Relaxed structures: amorphous As11Se75Te14

A learned potential made each cell by melting and quenching, and DFT then relaxed it at 0 K.

A cell of the glass, with its volume free (As10Se73Te14), relaxed in r2SCAN+rVV10:
97
Lattice="14.4857 0 0 0 14.4857 0 0 0 14.4857" pbc="T T T"
Se 5.597 14.032 0.147
Se 13.185 4.795 0.342
Se 0.557 8.26 0.287
Se 8.836 12.887 0.268
Se 10.031 2.944 0.507
Se 6.646 9.713 0.479
Te 11.313 13.148 0.544
Se 9.567 5.302 0.614
Se 2.972 6.055 0.58
Te 13.209 10.044 0.801
Se 8.024 1.959 1.131
Se 11.232 8.568 1.386
Se 4.995 3.169 2.097
Te 7.781 11.264 2.117
Se 1.792 4.87 2.213
Se 5.987 6.778 2.453
Se 3.05 10.644 2.491
As 6.928 4.518 2.671
Se 11.061 14.271 2.9
Se 2.285 8.536 2.979
Se 2.279 1.022 3.11
Se 13.408 0.089 3.256
Se 11.604 3.993 3.281
Se 1.269 11.978 3.467
Se 8.317 1.493 3.645
As 3.683 4.373 3.72
Se 6.054 0.839 3.996
Se 13.758 3.602 4.111
Se 6.332 9.849 4.402
Se 10.506 5.592 4.585
Se 11.655 9.622 4.631
Se 2.421 13.59 4.609
Se 2.509 2.596 4.884
Te 6.708 7.152 4.872
Se 6.609 4.473 5.04
Se 13.418 1.485 5.123
Se 2.996 8.222 5.291
Se 13.776 6.972 5.372
Se 6.166 13.409 5.377
As 1.572 6.337 5.71
Se 9.85 8.647 5.902
Se 13.533 9.29 5.951
Se 13.267 12.736 6.22
Te 10.688 12.609 6.272
Te 7.915 10.286 6.366
Se 9.735 0.443 6.502
Te 9.99 4.301 6.739
Se 7.113 2.046 7.494
Te 5.021 14.401 7.515
Se 13.932 3.599 7.765
Se 5.047 4.888 7.87
Se 3.479 12.321 7.893
Se 2.695 4.148 8.096
Se 1.931 6.354 8.131
Se 7.603 6.465 8.09
Se 5.437 10.975 8.127
Se 10.71 6.015 8.4
Se 14.186 12.588 8.368
Te 4.418 8.607 8.537
As 8.757 0.801 8.781
Se 1.511 0.909 8.868
Se 9.944 10.608 9.14
Te 13.163 5.664 9.219
Se 7.44 13.348 9.217
As 6.037 3.294 9.346
As 13.321 10.486 9.303
Se 1.153 9.775 9.473
Se 12.121 1.184 9.678
Se 6.488 7.809 9.711
As 14.204 2.4 9.798
Se 8.06 4.483 9.856
Se 9.843 8.553 10.299
Te 3.379 0.932 10.582
Se 12.082 8.035 10.765
Se 1.147 7.996 11.024
Te 9.392 12.216 11.063
Se 8.485 2.473 11.362
Se 13.467 11.586 11.496
Se 5.679 11.412 11.794
Se 11.772 0.76 12.008
Se 1.32 4.7 11.989
Se 4.601 5.422 11.999
Se 2.589 13.531 12.215
Te 6.303 14.006 12.217
Se 11.413 11.208 12.503
Se 13.923 14.466 12.598
As 13.823 3.557 12.903
As 10.221 6.274 12.977
Se 1.871 9.069 13.046
Se 6.851 2.82 13.067
Se 12.62 6.465 13.2
Se 6.554 5.139 13.325
As 3.122 4.218 13.488
Se 4.84 10.786 13.816
Se 9.707 8.393 14.078
Se 0.058 1.665 14.21
Te 3.044 0.182 14.4

A cell of the glass, with its volume free (As12Se76Te14), relaxed in r2SCAN+rVV10:
102
Lattice="14.6891 0 0 0 14.6891 0 0 0 14.6891" pbc="T T T"
Se 6.383 10.803 0.133
Se 12.606 8.256 0.203
Se 7.777 0.526 0.692
As 1.987 5.023 0.674
Se 2.01 10.458 0.89
Te 4.617 4.554 1.108
As 8.016 6.72 1.305
Te 10.485 12.99 1.259
Se 4.501 7.7 1.482
Se 9.991 10.412 1.707
Se 12.878 12.894 1.781
Se 4.097 10.064 1.939
Se 6.753 12.459 1.852
Se 1.898 1.899 2.036
Se 13.29 2.614 2.122
Te 10.805 3.456 2.247
As 1.305 14.234 2.341
Se 7.907 4.55 2.454
Se 1.703 6.613 2.455
Se 10.054 7.289 2.529
Te 13.888 5.944 2.768
Se 6.455 7.782 2.833
Se 3.434 13.348 3.147
Te 7.614 1.193 3.156
As 3.961 1.759 3.294
Se 13.248 9.978 3.257
Te 0.938 10.896 3.262
Se 4.3 4.148 3.59
Se 10.075 1.385 3.773
Se 7.115 11.348 3.825
Se 9.518 11.009 3.885
Se 0.106 0.055 4.385
Se 13.32 7.846 4.351
Se 9.003 7.371 4.618
Se 8.06 5.131 4.751
Se 3.159 1.418 5.55
As 3.457 13.647 5.547
Se 11.847 4.64 5.71
Se 2.662 7.228 5.932
Se 3.86 10.508 5.913
Te 0.923 12.965 5.994
Se 1.368 5.267 6.124
Se 8.828 13.849 6.23
As 6.521 0.069 6.442
Se 7.184 2.334 6.402
Te 13.318 2.722 6.415
As 0.912 8.84 6.45
Se 6.381 7.859 6.776
Se 12.116 13.797 6.836
As 5.918 11.21 7.089
Te 4.785 3.615 7.298
Se 11.561 1.226 7.613
Se 2.27 10.44 7.735
Se 8.779 12.068 7.716
Te 11.533 5.933 7.91
Se 7.732 6.258 7.861
Te 2.096 4.184 8.293
Se 14.518 7.764 8.347
Se 9.775 4.18 8.57
Se 6.252 9.396 8.577
As 13.371 12.69 8.632
Se 4.897 12.557 8.807
Se 6.285 14.476 8.824
Se 0.36 1.201 9.153
Te 6.002 5.061 9.339
Se 2.524 0.342 9.607
Se 9.726 12.903 9.738
Se 0.001 9.669 9.781
Se 11.628 11.572 9.931
Se 13.709 4.887 10.071
Se 13.627 14.387 10.28
Se 3.511 9.094 10.55
Se 12.385 3.049 10.724
Se 3.619 2.06 10.756
Se 8.996 1.897 10.881
As 10.163 4.035 10.962
Se 11.473 7.189 11.367
Se 7.607 6.711 11.649
As 1.385 9.227 11.737
Se 0.674 4.163 11.777
Se 2.304 5.806 11.785
Te 9.417 8.568 11.896
Se 1.109 11.58 11.873
Se 4.614 12.693 12.153
Se 6.841 13.272 12.185
Se 7.275 2.65 12.293
Se 4.961 9.318 12.378
Se 2.813 2.064 12.974
Se 5.909 7.281 13.176
Se 7.971 11.375 13.181
Se 10.6 13.416 13.297
Se 11.548 0.808 13.376
As 12.476 6.265 13.423
Se 12.25 10.153 13.513
Se 13.963 0.749 13.613
Se 1.923 6.895 13.876
Te 14.127 11.803 14.029
Se 4.546 1.002 14.185
Se 3.837 13.494 14.292
Se 8.339 2.661 14.365
Se 10.652 5.17 14.386
Se 13.863 2.876 14.541

A cell of the glass, with its volume free (As10Se74Te14), relaxed in r2SCAN+rVV10:
98
Lattice="14.5715 0 0 0 14.5715 0 0 0 14.5715" pbc="T T T"
Se 8.857 11.771 0.161
As 13.602 13.664 0.25
Se 4.493 9.815 0.342
Se 0.493 0.999 0.492
Se 10.026 2.665 0.547
Se 8.093 13.955 0.53
Se 8.03 5.621 0.697
Se 10.918 7.414 0.693
Se 0.421 11.77 0.651
Se 7.859 3.253 0.991
Se 11.051 12.077 1.023
Se 4.454 13.516 1.18
Se 4.305 3.154 1.606
Se 12.537 8.826 1.631
Se 6.357 6.514 2.082
Se 1.849 8.092 2.51
Se 5.432 10.084 2.467
Se 11.069 2.516 2.726
Se 11.368 10.538 2.765
Te 2.149 3.737 2.908
Te 3.691 12.073 3.156
Se 13.12 6.068 3.287
Se 8.732 8.752 3.516
Se 1.917 14.322 3.504
Se 3.762 7.432 3.683
Te 0.958 10.163 3.783
Se 5.437 0.943 3.858
Se 10.846 6.063 3.859
Te 7.835 12.339 3.857
Se 9.412 1.596 4.072
Se 14.48 13.319 4.107
Se 7.302 6.917 4.178
Se 13.853 4.09 4.337
Se 10.317 13.112 4.305
Se 3.066 5.348 4.637
Se 8.329 3.413 5.133
Se 6.742 14.05 5.309
Se 13.77 9.333 5.403
Se 9.741 9.199 5.55
Se 4.644 2.227 5.622
As 11.163 7.233 5.973
Se 13.066 1.432 6.072
As 10.341 3.928 6.347
Se 0.258 4.763 6.39
Se 10.095 13.845 6.538
Te 14.332 13.843 6.614
As 3.32 0.53 6.781
Se 2.907 11.725 6.846
Se 6.697 10.954 6.988
Se 2.616 9.345 7.054
Se 9.508 5.99 7.277
Se 0.381 9.157 7.589
Se 6.012 5.263 7.665
Se 10.246 11.919 7.817
Te 3.558 5.772 7.857
Se 1.905 2.033 8.009
Se 13.132 4.6 7.967
Se 6.944 8.922 8.107
As 12.673 2.193 8.341
Se 10.293 2.484 8.331
Se 6.402 3.02 8.416
Se 11.571 9.024 8.456
Te 4.797 11.868 8.643
Te 5.169 0.068 8.676
Te 12.719 11.806 8.724
Se 8.478 9.315 9.85
As 2.864 1.825 10.281
Se 3.284 6.147 10.368
As 11.56 7.628 10.355
Te 14.228 7.171 10.472
Se 7.467 12.378 10.5
Se 12.619 13.443 10.491
Se 1.55 14.44 10.723
Se 6.22 3.157 10.76
Se 4.746 7.963 10.842
Se 0.529 9.424 10.786
Se 8.309 6.133 10.956
Se 1.369 3.538 11.269
Se 8.302 3.846 11.539
Se 12.274 4.102 11.518
As 13.794 2.314 11.615
Se 6.737 14.232 11.742
Te 7.033 10.104 11.852
Se 11.502 9.404 11.975
Se 3.697 12.088 12.208
Te 6.419 6.939 12.498
Se 14.403 12.338 12.942
Se 8.583 0.343 13.006
Se 4.118 1.272 13.007
As 2.333 13.936 12.965
Te 13.691 6.086 13.059
Se 2.415 7.729 13.238
Se 9.92 8.702 13.571
Se 13.47 2.415 14.01
Te 2.863 3.315 14.021
As 5.268 11.923 14.054
Se 0.328 8.18 14.186
Se 3.502 6.124 14.453

A cell of the glass, with its volume free (As12Se76Te14), relaxed in r2SCAN+rVV10:
102
Lattice="14.5714 0 0 0 14.5714 0 0 0 14.5714" pbc="T T T"
Te 1.766 7.649 0.31
Se 8.435 8.497 0.397
Se 7.188 0.686 0.519
Se 6.481 12.061 0.557
Te 14.019 1.116 0.823
Se 10.177 13.983 0.835
Se 3.705 5.896 0.929
Se 13.863 11.216 0.859
Te 11.932 5.401 1.328
Te 3.121 1.916 1.582
Se 7.945 6.467 1.657
Te 7.696 2.793 1.774
Se 9.134 10.034 1.994
Se 12.059 13.422 2.095
Se 14.512 4.927 2.383
Se 11.981 7.839 2.421
Se 7.084 11.084 2.588
Se 0.89 0.09 2.698
Se 0.416 10.697 2.809
Te 2.72 4.986 3.055
Se 4.184 8.711 3.176
Te 2.397 12.444 3.168
Se 11.421 2.255 3.406
Se 5.683 2.087 3.7
As 8.687 7.074 3.85
Se 2.294 7.558 3.925
Se 5.515 14.326 3.943
Se 11.04 6.307 3.956
Se 11.518 12.347 4.178
Se 5.742 5.307 4.27
As 13.609 2.332 4.633
Se 14.001 4.757 4.653
Se 8.049 4.904 4.691
Se 9.793 1.875 5.047
Se 5.646 8.572 4.994
Se 13.937 8.383 5.363
Se 8.729 13.176 5.416
Se 1.6 12.944 5.572
Se 12.601 13.808 5.633
Se 11.776 9.346 5.711
Se 2.05 2.368 5.812
Se 8.544 10.87 5.818
Se 5.315 10.675 6.128
Se 6.514 13.867 6.078
Te 4.575 4.711 6.582
As 2.74 0.363 6.692
As 11.045 0.767 6.761
Se 3.089 10.223 6.792
Te 6.017 2.174 6.892
Se 12.874 2.318 6.934
As 0.464 8.561 7.498
Se 9.277 7.029 7.629
Se 11.036 8.555 7.812
As 3.52 8.146 8.018
Se 0.722 5.011 8.237
Se 5.965 8.104 8.248
Se 13.854 10.555 8.169
As 8.489 10.627 8.313
Se 0.88 14.47 8.253
Se 6.195 5.755 8.351
Se 9.924 4.957 8.748
Se 10.65 11.595 8.834
Se 14.019 6.857 8.912
Se 7.384 12.681 8.912
Se 2.839 5.207 9.282
Se 6.231 2.201 9.449
Se 4.193 13.255 9.377
As 1.844 12.755 9.655
As 9.519 13.544 9.752
Se 3.017 9.448 9.975
Te 3.864 1.637 10.336
Se 12.055 1.802 10.398
Se 12.48 14.019 10.449
Se 9.718 2.06 10.459
Se 13.9 10.703 10.495
Te 11.482 5.601 10.581
As 8.129 7.51 11.15
Se 3.126 3.936 11.25
Te 11.452 9.941 11.289
Se 4.758 12.16 11.434
Se 3.781 8.008 11.645
Se 8.207 9.787 11.644
Se 1.519 14.043 11.714
Se 8.831 12.986 12.079
Se 10.094 6.754 12.424
Se 6.942 4.44 12.451
Se 1.854 6.891 12.479
Se 9.056 1.487 12.655
Se 12.603 13.595 12.754
Se 6.655 6.697 12.936
As 3.391 13.392 13.078
Se 12.598 8.522 13.223
Se 5.579 1.321 13.328
As 10.657 12.326 13.508
Se 13.239 5.061 13.625
Se 0.019 9.738 13.595
Te 9.152 3.839 13.772
Te 5.099 10.276 13.923
Se 12.224 3.002 14.086
Se 1.434 2.24 14.232
Se 4.57 3.161 14.334
Se 2.786 11.317 14.309

A cell of the glass, with its volume free (As10Se74Te14), relaxed in r2SCAN+rVV10:
98
Lattice="14.4616 0 0 0 14.4616 0 0 0 14.4616" pbc="T T T"
Se 10.553 3.418 0.058
Te 6.615 10.084 0.134
Se 11.13 5.582 0.814
As 8.74 14.122 0.845
Te 1.159 11.168 0.872
Se 2.68 4.035 1.307
Se 11.866 12.243 1.318
Se 3.218 12.681 1.392
Se 9.062 6.343 1.59
Se 13.433 0.645 1.809
Se 7.66 1.551 1.882
Se 0.101 6.885 1.914
Se 8.162 12.472 2.522
Te 9.958 2.407 2.568
Se 10.13 9.044 2.672
Se 13.889 5.067 3.143
Se 4.132 9.21 3.063
Se 4.236 6.831 3.262
Se 13.83 8.703 3.366
Te 10.351 11.579 3.576
Se 2.282 1.234 3.739
Se 13.009 2.061 3.724
Se 4.398 2.266 3.729
As 2.814 13.277 3.661
As 9.145 5.359 3.858
Se 5.236 13.382 3.863
Se 7.044 4.168 3.977
Se 11.705 8.053 4.096
Se 1.353 5.091 4.636
Se 13.953 13.004 4.559
Te 2.516 9.787 4.918
Se 8.068 7.251 4.997
Se 9.449 1.421 5.206
Se 8.379 10.578 5.212
Se 5.414 0.789 5.261
Se 13.205 10.996 5.257
Te 11.797 0.614 5.502
Se 4.399 6.411 5.546
Se 11.867 4.683 5.946
As 6.658 5.543 5.93
Se 0.815 3.443 6.164
Se 0.7 14.171 6.461
As 8.124 12.482 6.629
Se 4.284 10.071 6.735
As 10.702 10.133 7.243
Se 4.33 12.372 7.21
Te 9.746 4.18 7.251
Se 10.462 12.569 7.292
Se 0.714 7.98 7.52
As 13.648 4.522 7.649
Te 3.967 2.86 7.887
Se 12.989 7.769 8.33
Se 7.186 10.999 8.339
Se 14.222 13.185 8.335
Se 9.291 6.452 8.43
Se 2.182 1.223 8.597
Se 1.116 11.29 8.746
Se 8.806 0.577 8.799
Se 12.997 2.508 8.775
Se 5.165 6.109 8.931
Se 12.413 9.958 8.975
Se 2.882 5.622 9.145
Se 9.107 9.811 9.051
As 3.13 12.47 9.349
Se 1.98 7.843 9.515
Se 7.628 2.449 9.625
Se 5.392 1.689 9.74
Te 0.564 2.793 10.272
Se 4.152 10.595 10.442
As 9.403 5.743 10.748
Se 9.062 13.551 10.673
Se 11.341 13.207 10.775
Se 5.937 5.068 10.924
Se 5.575 12.219 11.438
Se 7.388 6.779 11.624
Se 10.791 7.541 11.621
Se 13.319 4.283 11.989
Te 7.507 10.488 12
Se 0.05 7.903 12.135
Se 12.18 0.38 12.416
Se 3.474 2.212 12.405
Se 12.276 10.488 12.482
Se 1.363 14.069 12.526
Se 6.923 0.908 12.652
Se 0.454 5.733 12.903
Se 9.287 8.432 13.221
Se 2.453 10.614 13.182
Te 3.032 8.16 13.281
Se 13.815 13.399 13.435
As 5.238 1.917 14.048
Se 13.357 8.968 13.977
Te 10.371 11.028 14.078
Se 6.772 13.465 14.053
Se 3.943 5.105 14.179
Te 1.825 1.624 14.323
Se 6.116 4.178 14.274
Te 13.423 2.534 14.365
Se 5.418 7.863 14.455

A cell of the glass, with its volume free (As12Se76Te14), relaxed in r2SCAN+rVV10:
102
Lattice="14.6833 0 0 0 14.6833 0 0 0 14.6833" pbc="T T T"
Te 9.025 4.5 0.07
As 14.19 11.275 0.277
Se 6.8 9.448 0.605
Se 4.088 11.882 0.6
Se 4.237 4.05 0.815
Se 0.72 2.544 0.981
As 6.504 7.087 1.039
Se 7.679 2.591 1.391
Se 9.993 7.837 1.458
Te 14.651 5.587 1.633
Te 4.875 0.451 1.745
Te 2.49 10.17 1.65
Se 14.141 13.284 1.694
Se 8.846 9.832 1.767
Se 12.22 4.746 1.968
Se 4.234 6.968 1.995
Se 14.427 8.041 2.237
Se 6.018 3.819 2.423
Se 10.462 13.769 2.372
Se 2.57 14.273 2.362
Se 5.725 12.181 2.696
Se 11.888 10.577 2.86
Se 14.318 1.793 3
As 12.473 12.848 3.4
Se 10.502 1.103 3.579
Se 5.225 10.127 3.646
As 1.896 1.384 3.813
Se 1.751 11.203 3.829
Se 8.595 5.307 3.948
Te 7.298 7.553 4.049
As 8.17 0.945 4.282
Se 11.974 4.307 4.258
Se 4.906 6.686 4.289
Se 0.987 8.145 4.366
Se 1.938 4.503 4.593
Se 8.101 13.232 4.871
Te 12.234 9.471 5.124
As 10.549 6.046 5.162
Se 4.921 1.184 5.294
Se 0.384 6.101 5.318
As 3.764 10.935 5.416
Se 1.28 0.013 5.746
Se 5.242 3.43 6.034
Se 13.753 0.656 6.053
Se 10.02 9.845 6.335
Se 8.192 2.082 6.429
Se 3.355 8.744 6.446
As 10.574 2.512 6.705
Se 3.181 4.25 6.668
As 6.922 13.156 6.934
Se 4.814 14.406 7.101
Se 6.298 10.987 7.15
Se 13.761 2.692 7.317
Se 10.559 4.892 7.273
Se 14.44 11.93 7.287
Se 6.983 6.374 7.534
Se 14.654 9.625 7.835
Se 10.844 13.376 7.86
As 11.007 11.056 8.239
Se 2.227 9.491 8.397
Se 14.239 6.133 8.464
Se 7.776 4.575 8.794
Se 10.345 1.943 9.014
Se 2.733 1.993 9.027
Se 7.141 8.187 8.967
Te 8.508 13.49 9.318
Se 1.649 5.717 9.437
Se 14.63 12.923 9.363
Te 12.883 2.179 9.64
Se 8.933 11.034 9.597
Se 2.341 12.899 9.682
Se 5.632 4.276 9.862
Se 5.061 8.328 10.155
As 1.294 3.509 10.293
Se 12.814 6.363 10.331
Te 5.894 12.325 10.375
Se 5.812 2.018 10.479
Te 2.564 0.336 11.01
Se 13.466 8.454 11.143
Se 7.881 2.177 11.638
Se 3.018 3.855 11.941
Se 11.569 11.074 12.228
Se 5.838 8.953 12.268
Se 10.961 2.438 12.369
Se 5.735 13.938 12.367
Te 7.26 4.532 12.66
Se 9.866 9.577 12.803
Se 10.746 6.047 12.995
Te 2.847 10.87 12.951
Se 9.561 13.804 13.096
Te 12.924 3.796 13.249
Te 2.232 7.642 13.192
Se 0.751 12.3 13.158
Se 14.386 8.121 13.289
Se 5.419 6.841 13.44
Se 1.687 5.044 13.472
Se 14.377 1.639 13.8
Se 7.428 13.25 13.881
As 11.307 8.09 14.041
Se 12.118 12.29 14.141
Se 10.415 0.996 14.243
Se 4.397 1.903 14.429
